Relaxed crystal structures

Li2ZnCl4 (Pnma), relaxed in r2SCAN:
{"group": "Pnma", "cell": {"a": 12.732, "b": 7.382, "c": 6.087}, "sites": [["Li", "4a", 0, 0, 0], ["Li", "4c", 0.2314, 0.25, 0.4961], ["Zn", "4c", 0.4112, 0.25, 0.9163], ["Cl", "4c", 0.0739, 0.25, 0.7464], ["Cl", "4c", 0.411, 0.25, 0.2833], ["Cl", "8d", 0.166, 0.5073, 0.2506]]}
